Relaxed structures from a DFT study of these cases:
- an O vacancy near the interface of amorphous Al2O3 on amorphous InGaZnO4
- an O vacancy with added 2 F near the interface of amorphous Al2O3 on amorphous InGaZnO4

They can include metastable forms and reference structures, such as a clean host or a free molecule. Learned potentials proposed many of the starting structures, and made any amorphous part.

A periodic cell (Al52F2Ga20In20O157Zn20), relaxed in r2SCAN:
271
Lattice="11 0 0 0 11 0 0 0 25.6374" pbc="T T T"
Al 0.24 0.567 0.005
O 7.546 9.555 0.129
Ga 8.287 3.836 0.251
In 2.607 3.877 0.484
O 5.681 7.114 0.485
O 10.79 9.975 0.626
Zn 6.874 0.273 0.707
Zn 3.466 0.512 0.697
O 1.408 7.731 0.934
O 9.043 5.401 1.022
O 5.808 3.233 1.126
Ga 5.666 5.271 1.052
In 3.65 7.549 1.093
O 3.802 5.388 1.27
In 10.998 6.224 1.369
Zn 10.9 3.097 1.523
In 9.04 9.101 1.454
O 9.018 2.769 1.566
O 3.238 9.781 1.584
O 0.356 1.22 1.704
O 3.166 2.185 1.666
Zn 1.33 9.524 1.691
O 1.016 4.556 2.148
O 5.72 0.304 2.355
Ga 5.694 2.149 2.554
O 9.757 7.494 2.625
F 7.286 8.407 2.615
O 8.682 10.854 2.558
O 6.399 5.558 2.801
Zn 8.402 5.832 2.903
Ga 10.376 0.407 3.026
O 4.359 7.763 3.076
Ga 2.831 2.082 3.456
Zn 8.785 2.884 3.492
O 0.367 9.804 3.476
In 4.202 9.936 3.489
O 1.148 6.802 3.631
O 7.073 2.13 3.797
O 4.566 2.767 3.908
Zn 5.049 4.801 4.003
Ga 1.402 4.942 3.964
Ga 10.828 8.04 4.047
O 2.872 0.428 4.182
O 9.306 4.581 4.209
In 6.158 7.538 4.235
In 7.291 10.948 4.191
O 1.61 3.078 4.332
Zn 2.988 7.147 4.323
O 10.104 1.536 4.47
O 3.238 5.224 4.571
O 5.824 9.572 4.738
Zn 1.555 10.262 5.021
O 7.935 6.946 5.1
O 2.896 8.882 5.113
Ga 5.74 2.492 5.484
O 6.191 4.297 5.536
O 8.734 10.061 5.488
Zn 0.112 3.012 5.632
O 10.701 8.174 5.831
O 0.862 4.979 5.863
O 6.725 1.054 6.023
In 8.296 5.033 5.962
O 5.054 6.887 6.032
In 9.733 0.59 6.434
In 2.801 4.096 6.392
O 4.162 2.378 6.585
In 8.691 8.268 6.652
O 0.803 10.804 6.73
Zn 0.317 6.561 6.797
In 3.942 8.389 6.877
O 9.73 2.67 7.015
Zn 2.729 0.99 7.086
O 1.491 2.579 7.148
Zn 5.649 5.468 7.321
O 4.15 10.479 7.296
O 9.444 6.317 7.421
O 1.764 7.719 7.606
In 6.354 10.863 7.656
O 7.425 4.465 7.785
O 7.042 8.859 7.833
Ga 0.812 9.321 7.861
O 4.017 4.562 8.03
O 8.451 0.438 8.133
In 8.068 2.57 8.472
Ga 4.418 2.75 8.543
O 10.117 9.057 8.615
O 6.07 1.899 8.668
In 0.237 3.057 8.788
Zn 8.527 5.524 9.028
O 4.19 8.376 9.001
O 3.301 1.223 9.117
O 5.926 6.158 9.232
Ga 3.859 10.273 9.194
O 1.945 9.806 9.326
Zn 2.28 7.643 9.549
O 10.934 1.157 9.599
O 9.414 3.802 9.626
In 6.283 8.184 9.668
O 5.662 10.424 9.824
O 1.71 3.912 9.968
In 9.357 10.915 9.96
Zn 1.633 0.532 10.144
Ga 9.993 7.898 10.122
O 8.326 7.067 10.23
Ga 4.693 5.308 10.285
O 4.547 3.442 10.367
O 0.51 6.945 10.368
Zn 6.101 1.286 10.569
O 8.054 1.471 10.587
O 3.212 6.436 10.735
Ga 2.884 3.007 11.156
O 9.771 9.367 11.293
In 1.248 5.354 11.565
O 2.188 1.412 11.727
In 9.192 2.825 11.663
O 3.37 9.357 11.843
Zn 7.528 6.245 11.948
O 5.887 8.493 11.943
O 5.445 5.929 11.983
Ga 4.222 7.51 11.97
O 10.96 3.694 12.139
O 5.216 1.23 12.254
O 8.136 4.501 12.387
Zn 4.998 10.333 12.368
O 2.846 4.245 12.495
O 10.14 1.127 12.804
Ga 0.967 1.289 13.088
Ga 9.792 8.898 13.079
O 8.293 7.718 13.194
Ga 2.277 9.109 13.332
Zn 4.36 4.895 13.396
O 0.545 8.245 13.423
O 3.262 7.328 13.504
Ga 5.917 2.034 13.714
O 0.617 5.566 13.656
O 7.771 2.172 13.82
Ga 6.686 8.417 13.751
Al 0.001 3.965 13.885
O 1.511 10.748 13.935
O 5.87 3.846 14.011
Al 7.766 4.038 14.049
O 6.246 10.17 14.057
O 1.02 2.611 14.348
O 9.471 9.898 14.564
Al 0.655 6.945 14.653
In 9.291 1.026 14.788
O 9.485 3.842 14.828
O 7.471 5.546 15.03
O 3.08 9.2 15.117
O 5.73 7.579 15.2
O 4.127 5.662 15.343
Al 3.648 7.478 15.319
O 5.309 1.421 15.395
O 10.204 7.199 15.604
Al 1.919 10.411 15.677
Al 6.182 10.896 15.666
Al 5.829 5.625 15.807
O 1.978 6.733 15.755
O 3.059 3.366 15.884
Al 8.645 6.443 16.05
Al 9.808 8.942 16.028
Al 1.378 2.497 16.119
Al 2.489 5.025 16.126
O 7.826 0.237 16.237
O 2.22 0.972 16.336
O 8.179 8.201 16.348
O 10.523 1.843 16.404
O 0.694 4.231 16.425
O 0.427 9.646 16.395
Al 4.574 2.703 16.454
Al 9.834 3.532 16.671
O 5.734 4.044 16.78
O 5.516 9.72 16.784
Al 6.496 8.178 16.911
O 8.069 2.737 17.201
O 8.912 5.089 17.195
O 6.638 6.348 17.346
O 3.963 7.645 17.287
Al 7.28 4.243 17.607
O 2.693 10.123 17.715
Al 7.893 1.094 17.785
Al 4.176 9.293 17.841
O 2.593 5.197 17.896
O 4.266 1.868 17.967
O 1.507 2.496 18.15
Al 0.948 9.546 18.111
Al 2.601 0.999 18.191
Al 2.744 6.867 18.34
O 10.251 3.437 18.547
Al 1.111 4.291 18.481
O 1.349 7.897 18.548
O 10.166 9.051 18.602
O 6.471 0.478 18.662
O 6.75 8.458 18.694
O 9.313 0.779 18.788
Al 10.874 1.763 18.772
O 0.832 0.158 18.897
O 0.071 5.7 18.869
Al 7.184 6.74 19.112
Al 9.426 4.986 19.218
O 7.459 4.647 19.318
O 8.912 6.774 19.343
Al 10.664 7.386 19.252
Al 5.083 1.42 19.501
O 4.554 9.291 19.615
Al 9.473 10.265 19.692
Al 6.374 9.909 19.781
O 3.309 0.792 19.938
O 3.443 6.745 19.969
O 1.809 4.25 20.305
O 5.925 6.304 20.287
O 5.995 2.702 20.453
O 7.972 10.169 20.526
O 0.41 1.857 20.574
Al 6.126 4.541 20.737
Al 4.871 7.705 20.717
Al 0.956 0.132 20.776
O 2.011 9.67 20.83
O 5.531 0.253 20.91
O 9.727 4.68 20.979
Al 2.944 5.421 21.009
O 0.097 7.414 20.98
Al 3.724 10.341 21.015
O 10.421 10.3 21.139
O 6.246 8.683 21.43
Al 1.291 3.028 21.479
O 4.339 4.446 21.544
Al 1.664 8.109 21.721
Al 6.575 1.553 21.815
Al 0.072 5.743 21.763
O 3.667 8.363 21.956
O 1.888 6.297 22.146
Al 7.57 9.589 22.14
O 8.263 2.218 22.232
O 7.186 4.758 22.246
Al 8.789 3.983 22.294
O 2.626 2.399 22.526
O 1.016 0.261 22.6
O 0.517 4.09 22.621
O 3.803 10.925 22.842
Al 4.117 3.29 22.87
Al 10.626 10.123 22.93
O 6.955 0.056 23.012
O 9.056 9.076 23.004
O 5.587 2.324 23.106
O 9.949 5.978 23.194
O 5.098 6.39 23.246
Al 2.392 0.834 23.402
O 0.726 8.594 23.371
Al 4.3 7.867 23.508
Al 6.603 5.721 23.625
Al 9.252 7.474 23.728
Al 5.322 10.828 23.758
Al 8.718 1.719 23.899
O 9.3 3.574 24.12
O 7.566 7.15 24.111
O 10.026 0.569 24.232
Al 10.991 4.451 24.241
O 5.402 9.103 24.198
O 4.071 3.485 24.631
Al 1.339 7.545 24.736
O 3.062 7.762 24.687
Al 5.698 2.623 24.994
O 6.7 4.614 25.048
O 0.828 5.84 25.001
O 1.936 0.606 25.071
O 5.13 0.802 25.243
O 7.476 1.949 25.151
Al 6.596 8.23 25.174
O 0.726 3.24 25.349
F 9.89 7.734 25.328

A periodic cell (Al52F2Ga20In20O157Zn20), relaxed in r2SCAN:
271
Lattice="11 0 0 0 11 0 0 0 25.6374" pbc="T T T"
O 0.229 9.875 0.2
Ga 8.332 3.775 0.316
O 7.569 9.48 0.304
In 2.581 3.904 0.484
Zn 6.874 0.251 0.63
Zn 3.588 0.505 0.664
O 5.721 7.174 0.69
O 1.351 7.724 1.035
Ga 5.685 5.277 1.085
O 9.063 5.333 1.111
In 3.601 7.505 1.067
In 9.402 9.179 1.11
O 5.825 3.2 1.174
O 3.826 5.377 1.306
In 0.044 6.092 1.275
O 3.089 2.155 1.633
O 9.066 2.666 1.622
Zn 10.967 2.859 1.641
O 3.336 9.762 1.566
O 0.389 0.925 1.733
Zn 1.46 9.654 1.806
O 0.979 4.382 2.201
O 5.752 0.272 2.282
O 9.691 7.567 2.467
Ga 5.812 2.082 2.57
O 8.838 10.589 2.596
O 6.41 5.528 2.867
Zn 8.455 5.781 2.945
O 4.33 7.689 3.083
Ga 10.425 0.301 3.171
Ga 2.883 1.99 3.433
In 4.33 9.869 3.441
Zn 8.857 2.826 3.539
O 0.451 9.703 3.489
O 1.075 6.669 3.586
O 7.165 2.013 3.83
O 4.622 2.66 3.896
Ga 10.774 7.951 3.935
Zn 5.017 4.671 3.995
Ga 1.376 4.824 3.976
O 2.944 0.314 4.129
O 9.343 4.523 4.245
Zn 2.895 7.098 4.254
In 6.074 7.318 4.289
In 7.471 10.906 4.265
O 1.695 2.961 4.398
O 6.086 9.389 4.43
O 10.124 1.459 4.552
O 3.224 5.178 4.56
O 7.978 6.899 4.984
Zn 1.656 10.145 5.029
O 3.003 8.79 5.131
Ga 5.733 2.382 5.518
O 6.197 4.189 5.533
Zn 0.123 2.886 5.661
O 10.705 8.06 5.722
O 8.839 10.091 5.654
O 0.846 4.871 5.86
O 6.653 0.898 6.027
In 8.283 4.983 5.956
O 5.106 6.792 6.113
In 2.792 3.998 6.355
O 4.139 2.286 6.569
Zn 0.317 6.494 6.733
In 8.742 8.218 6.654
O 0.913 10.706 6.733
In 9.846 0.499 6.766
In 3.94 8.265 6.938
Zn 2.75 0.882 7.088
O 9.72 2.608 7.079
O 1.492 2.503 7.18
O 4.189 10.361 7.326
Zn 5.652 5.362 7.378
O 9.433 6.242 7.37
O 1.806 7.61 7.586
O 7.43 4.43 7.797
O 7.03 8.773 7.793
In 6.408 10.806 7.752
Ga 0.868 9.218 7.863
O 3.985 4.483 8.005
O 8.442 0.394 8.38
O 10.152 8.889 8.45
In 8.056 2.558 8.539
Ga 4.375 2.695 8.536
O 6.042 1.882 8.645
In 0.241 3.059 8.789
Zn 8.533 5.526 9.018
O 3.317 1.143 9.092
O 4.21 8.287 9.062
Ga 3.877 10.18 9.227
O 5.923 6.079 9.274
O 1.958 9.72 9.336
O 10.936 1.053 9.362
Zn 2.253 7.549 9.565
O 9.45 3.841 9.651
In 6.315 8.124 9.655
O 5.673 10.39 9.866
Zn 1.629 0.512 10.024
O 1.667 3.91 10.015
Ga 9.983 7.928 10.053
O 8.313 7.081 10.205
Ga 4.686 5.264 10.341
In 9.373 0.194 10.4
O 4.505 3.398 10.38
O 0.471 6.926 10.367
Zn 6.007 1.339 10.559
O 7.937 1.714 10.651
O 3.187 6.373 10.768
Ga 2.846 3.009 11.195
O 9.756 9.356 11.254
O 2.141 1.384 11.632
In 1.185 5.338 11.609
In 9.151 3.024 11.71
O 3.396 9.344 11.797
O 5.417 5.906 12.017
Zn 7.498 6.358 11.967
Ga 4.22 7.492 11.964
O 5.907 8.45 11.972
O 5.175 1.216 12.259
O 10.974 3.648 12.283
Zn 5.025 10.309 12.341
O 10.082 0.995 12.445
O 8.116 4.644 12.445
O 2.801 4.205 12.569
Ga 0.88 1.227 12.938
Ga 9.801 8.935 13.061
O 8.3 7.785 13.217
Ga 2.284 9.114 13.285
Zn 4.345 4.869 13.429
O 0.536 8.275 13.398
O 3.241 7.351 13.488
O 0.52 5.623 13.621
Ga 5.948 2.017 13.679
O 7.812 2.193 13.72
Ga 6.688 8.454 13.792
O 1.5 10.744 13.853
O 5.878 3.822 14.009
Al 0.045 3.991 14.085
Al 7.73 4.095 14.074
O 6.261 10.213 14.059
O 0.781 2.369 14.336
O 9.504 10 14.525
Al 0.617 6.988 14.637
In 9.322 1.117 14.767
O 9.402 3.788 14.851
O 7.452 5.612 15.045
O 3.091 9.242 15.073
O 5.72 7.625 15.225
O 4.121 5.702 15.324
Al 3.627 7.517 15.304
O 5.342 1.467 15.377
O 10.177 7.271 15.599
Al 1.922 10.45 15.611
O 1.958 6.773 15.715
Al 6.199 10.943 15.672
O 3.058 3.391 15.764
Al 5.817 5.731 15.836
O 0.671 4.255 15.972
Al 2.445 5.044 16.044
Al 9.805 9.023 16.002
Al 1.379 2.509 16.055
Al 8.615 6.527 16.082
O 7.847 0.33 16.213
O 2.236 1.005 16.276
O 8.165 8.308 16.329
O 0.435 9.698 16.35
Al 4.593 2.783 16.388
O 10.501 1.878 16.509
Al 9.776 3.571 16.677
O 5.731 4.137 16.778
O 5.521 9.769 16.786
Al 6.508 8.25 16.953
O 8.931 5.151 17.182
O 8.05 2.829 17.257
O 3.943 7.672 17.262
O 6.68 6.421 17.363
Al 7.266 4.355 17.639
O 2.702 10.176 17.658
Al 7.898 1.163 17.781
O 2.504 5.204 17.816
Al 4.161 9.326 17.816
O 4.282 1.964 17.906
O 1.531 2.598 18.026
Al 2.623 1.068 18.123
Al 0.962 9.604 18.066
Al 2.715 6.874 18.303
O 10.325 3.538 18.49
O 1.368 7.962 18.534
O 6.475 0.557 18.633
Al 10.876 1.802 18.636
O 10.203 9.127 18.594
Al 1.178 4.3 18.672
O 6.728 8.519 18.729
O 0.868 0.228 18.817
O 9.31 0.837 18.783
O 0.163 5.754 18.944
Al 9.477 5.07 19.207
Al 7.227 6.822 19.184
O 8.975 6.85 19.234
O 7.476 4.789 19.343
Al 10.707 7.461 19.281
Al 5.116 1.565 19.454
O 4.506 9.379 19.585
Al 9.475 10.322 19.682
Al 6.351 10.002 19.814
O 3.312 0.928 19.867
O 3.452 6.735 19.907
O 0.455 1.936 20.435
O 6.011 2.84 20.446
O 1.924 4.215 20.35
O 5.95 6.43 20.368
O 7.983 10.142 20.503
Al 0.981 0.214 20.71
Al 4.812 7.799 20.706
O 5.537 0.419 20.849
Al 6.172 4.66 20.812
O 2.08 9.774 20.848
O 9.771 4.733 20.943
Al 3.769 10.518 20.916
Al 2.967 5.482 21.05
O 0.094 7.501 21.025
O 10.447 10.402 21.109
O 6.036 8.936 21.444
Al 1.328 2.978 21.494
O 4.398 4.601 21.645
Al 6.622 1.652 21.811
Al 0.072 5.773 21.806
Al 1.675 8.183 21.767
F 8.18 7.63 21.853
O 3.586 8.168 22.009
O 1.819 6.263 22.136
Al 7.64 9.453 22.101
O 8.294 2.352 22.254
O 7.216 4.86 22.331
Al 8.897 4.188 22.395
O 1.024 0.515 22.527
O 2.735 2.453 22.511
O 0.445 3.949 22.643
O 3.876 10.902 22.745
O 7.007 0.082 22.947
Al 4.177 3.385 22.914
Al 10.624 10.31 22.907
O 5.647 2.424 23.118
O 9.863 5.91 23.141
O 9.117 9.299 23.205
Al 2.502 0.847 23.313
O 0.815 8.897 23.267
Al 9.152 7.5 23.401
O 5.082 6.427 23.647
Al 4.205 7.896 23.614
Al 5.394 10.785 23.675
Al 6.641 5.764 23.751
Al 8.709 1.733 23.878
O 10.062 0.634 24.227
O 9.324 3.545 24.235
Al 0.103 3.988 24.341
O 7.652 7.141 24.31
O 5.422 9.098 24.25
O 4.084 3.478 24.684
O 2.897 8.065 24.758
O 2.143 0.498 24.972
Al 5.726 2.626 25.01
F 10.263 7.658 25.036
Al 1.14 8.436 24.96
O 6.736 4.609 25.141
O 5.191 0.787 25.164
O 7.501 1.938 25.183
O 1.01 5.187 25.242
Al 6.596 8.203 25.245
O 0.644 2.624 25.369
Al 0.447 0.776 25.498

A periodic cell (Al52F2Ga20In20O157Zn20, charge +1, net moment 1 μB), relaxed in r2SCAN:
271
Lattice="11 0 0 0 11 0 0 0 25.6374" pbc="T T T"
O 0.24 9.886 0.194
Ga 8.345 3.797 0.309
O 7.554 9.482 0.296
In 2.586 3.918 0.474
Zn 6.918 0.266 0.667
Zn 3.576 0.529 0.673
O 5.719 7.18 0.7
Ga 5.684 5.282 1.075
O 9.065 5.354 1.121
In 3.601 7.511 1.066
O 1.357 7.741 1.057
In 9.4 9.186 1.061
O 5.809 3.213 1.168
O 3.826 5.381 1.317
In 0.044 6.112 1.297
O 9.088 2.689 1.609
Zn 10.987 2.887 1.626
O 3.326 9.799 1.588
O 0.402 0.949 1.716
O 3.083 2.176 1.652
Zn 1.447 9.677 1.811
O 0.983 4.404 2.222
O 5.803 0.289 2.359
O 9.655 7.608 2.467
O 8.79 10.659 2.485
Ga 5.788 2.123 2.575
O 6.394 5.541 2.865
Zn 8.44 5.83 2.94
Ga 10.372 0.335 3.101
O 4.28 7.699 3.083
Ga 2.843 2.028 3.447
Zn 8.844 2.9 3.506
O 0.401 9.748 3.481
In 4.265 9.883 3.476
O 1.003 6.697 3.608
O 7.156 2.103 3.819
O 4.589 2.699 3.896
Ga 10.72 8.007 3.941
Zn 4.968 4.706 3.965
Ga 1.345 4.856 3.998
In 7.352 10.931 4.12
O 2.911 0.361 4.164
Zn 2.827 7.129 4.226
O 9.355 4.571 4.254
In 6.022 7.323 4.269
O 1.678 3.002 4.445
O 10.13 1.509 4.492
O 6.011 9.388 4.469
O 3.194 5.222 4.577
O 7.936 6.911 4.954
Zn 1.596 10.204 5.027
O 2.921 8.821 5.108
Ga 5.697 2.441 5.502
O 6.151 4.25 5.532
O 8.765 10.081 5.454
Zn 0.125 2.983 5.699
O 10.643 8.128 5.739
O 6.568 0.91 5.932
O 0.842 4.94 5.897
In 8.263 5.009 5.947
O 5.071 6.838 6.116
In 2.788 4.073 6.398
In 9.759 0.57 6.46
O 4.125 2.353 6.599
In 8.65 8.253 6.557
Zn 0.261 6.557 6.739
O 0.823 10.781 6.719
In 3.868 8.298 6.901
O 9.716 2.648 7.045
Zn 2.707 0.961 7.094
O 1.485 2.585 7.246
Zn 5.638 5.394 7.348
O 4.117 10.405 7.279
O 9.376 6.322 7.382
O 1.722 7.703 7.591
In 6.327 10.821 7.639
O 7.418 4.431 7.776
O 7.035 8.821 7.778
Ga 0.808 9.32 7.879
O 8.412 0.425 8.1
O 3.987 4.531 8.064
In 8.053 2.552 8.488
Ga 4.385 2.716 8.563
O 10.108 9.064 8.601
O 6.048 1.885 8.653
In 0.201 3.067 8.843
Zn 8.483 5.532 9.018
O 4.178 8.324 9.017
O 3.307 1.171 9.107
O 5.947 6.119 9.243
Ga 3.854 10.226 9.181
O 1.941 9.779 9.338
O 10.936 1.121 9.545
Zn 2.261 7.639 9.548
In 6.297 8.16 9.634
O 9.373 3.804 9.681
O 5.675 10.376 9.77
In 9.349 10.899 9.916
Zn 1.637 0.536 10.115
O 1.596 3.917 10.133
Ga 9.99 7.908 10.111
O 8.32 7.085 10.217
Ga 4.697 5.286 10.286
O 4.493 3.429 10.392
O 0.504 6.948 10.353
Zn 6.076 1.215 10.541
O 8.03 1.436 10.559
O 3.207 6.418 10.731
Ga 2.865 3.02 11.238
O 9.783 9.386 11.274
In 1.347 5.46 11.605
O 2.22 1.381 11.71
In 9.019 2.833 11.703
O 3.377 9.34 11.831
O 5.903 8.491 11.946
O 5.442 5.919 11.974
Zn 7.522 6.305 11.959
Ga 4.25 7.514 11.952
O 5.195 1.211 12.225
O 10.87 3.418 12.372
O 8.157 4.583 12.418
Zn 4.974 10.319 12.417
O 2.825 4.252 12.586
O 10.195 1.164 12.756
Ga 1.036 1.208 13.083
Ga 9.797 8.911 13.058
O 8.296 7.762 13.186
Ga 2.279 9.059 13.321
Zn 4.39 4.913 13.425
O 0.538 8.2 13.361
O 0.405 5.528 13.5
O 3.263 7.289 13.462
Ga 5.928 2.022 13.665
O 7.792 2.162 13.656
Ga 6.694 8.444 13.771
O 1.518 10.676 13.933
O 5.895 3.828 13.996
Al 7.755 4.066 14.06
O 6.246 10.197 14.061
Al 0.062 3.918 14.158
O 1.058 2.467 14.354
O 9.521 9.969 14.517
Al 0.585 6.884 14.574
In 9.309 1.109 14.801
O 9.409 3.687 14.87
O 7.494 5.581 15.033
O 3.122 9.182 15.077
O 5.756 7.603 15.213
O 4.16 5.681 15.342
Al 3.643 7.468 15.301
O 5.349 1.46 15.368
O 1.955 6.701 15.617
O 10.178 7.21 15.56
Al 1.978 10.388 15.696
Al 6.194 10.93 15.674
O 3.102 3.388 15.838
Al 5.861 5.706 15.836
O 0.673 4.258 15.986
Al 9.845 8.974 15.969
Al 1.446 2.499 16.102
Al 2.474 5.026 16.066
Al 8.617 6.498 16.113
O 7.845 0.314 16.209
O 2.28 0.977 16.302
O 8.211 8.294 16.343
Al 4.63 2.764 16.422
O 0.452 9.645 16.378
O 10.558 1.855 16.483
Al 9.802 3.529 16.702
O 5.778 4.113 16.783
O 5.532 9.743 16.786
Al 6.55 8.244 16.95
O 8.951 5.106 17.188
O 8.085 2.778 17.273
O 6.731 6.414 17.344
O 3.938 7.632 17.26
O 2.712 10.121 17.641
Al 7.304 4.301 17.655
Al 7.917 1.116 17.798
O 2.504 5.201 17.83
Al 4.181 9.282 17.824
O 4.317 1.93 17.927
O 1.559 2.581 18.046
Al 2.648 1.037 18.147
Al 0.965 9.565 18.102
Al 2.739 6.852 18.343
O 10.345 3.502 18.507
O 6.496 0.518 18.647
O 1.383 7.924 18.557
Al 10.907 1.773 18.663
Al 1.196 4.282 18.697
O 6.748 8.499 18.729
O 10.232 9.098 18.651
O 0.907 0.206 18.828
O 9.344 0.797 18.779
O 0.173 5.721 18.977
Al 9.492 5.038 19.231
Al 7.245 6.802 19.184
O 8.991 6.818 19.235
Al 10.72 7.431 19.311
O 7.494 4.756 19.35
Al 5.137 1.529 19.475
O 4.521 9.344 19.592
Al 9.489 10.296 19.709
Al 6.368 9.97 19.829
O 3.336 0.887 19.878
O 3.48 6.707 19.933
O 0.478 1.916 20.45
O 1.95 4.194 20.365
O 5.971 6.404 20.365
O 6.025 2.811 20.46
O 7.995 10.128 20.525
Al 1 0.193 20.73
Al 4.834 7.771 20.724
Al 6.185 4.635 20.818
O 5.555 0.384 20.865
O 2.088 9.75 20.858
Al 3.785 10.477 20.938
O 9.777 4.712 20.968
Al 2.986 5.46 21.075
O 0.101 7.476 21.052
O 10.46 10.396 21.131
Al 1.347 2.962 21.509
O 6.059 8.904 21.452
O 4.422 4.583 21.658
Al 6.633 1.623 21.826
Al 0.09 5.75 21.829
Al 1.683 8.164 21.784
F 8.212 7.613 21.859
O 3.601 8.171 22.014
Al 7.652 9.438 22.122
O 1.841 6.253 22.153
O 8.298 2.335 22.265
O 7.221 4.845 22.339
Al 8.891 4.162 22.405
O 1.04 0.499 22.544
O 2.756 2.434 22.512
O 0.48 3.951 22.653
O 3.893 10.888 22.765
Al 4.194 3.364 22.92
Al 10.635 10.3 22.925
O 7.019 0.067 22.969
O 5.654 2.391 23.135
O 9.89 5.893 23.174
O 9.129 9.287 23.227
Al 2.52 0.836 23.32
O 0.823 8.883 23.279
Al 9.168 7.485 23.41
Al 4.21 7.897 23.621
Al 6.646 5.763 23.749
O 5.087 6.428 23.653
Al 5.406 10.786 23.708
Al 8.712 1.724 23.892
O 10.069 0.635 24.234
O 9.33 3.543 24.235
Al 0.103 4.023 24.341
O 7.659 7.138 24.311
O 5.422 9.094 24.258
O 4.094 3.474 24.687
O 2.903 8.066 24.767
O 2.152 0.512 24.979
Al 5.732 2.615 25.021
Al 1.149 8.438 24.972
O 6.747 4.616 25.146
F 10.268 7.657 25.06
O 5.206 0.779 25.208
O 7.509 1.941 25.199
Al 6.595 8.197 25.244
O 1.01 5.21 25.262
O 0.658 2.65 25.36
Al 0.456 0.797 25.487
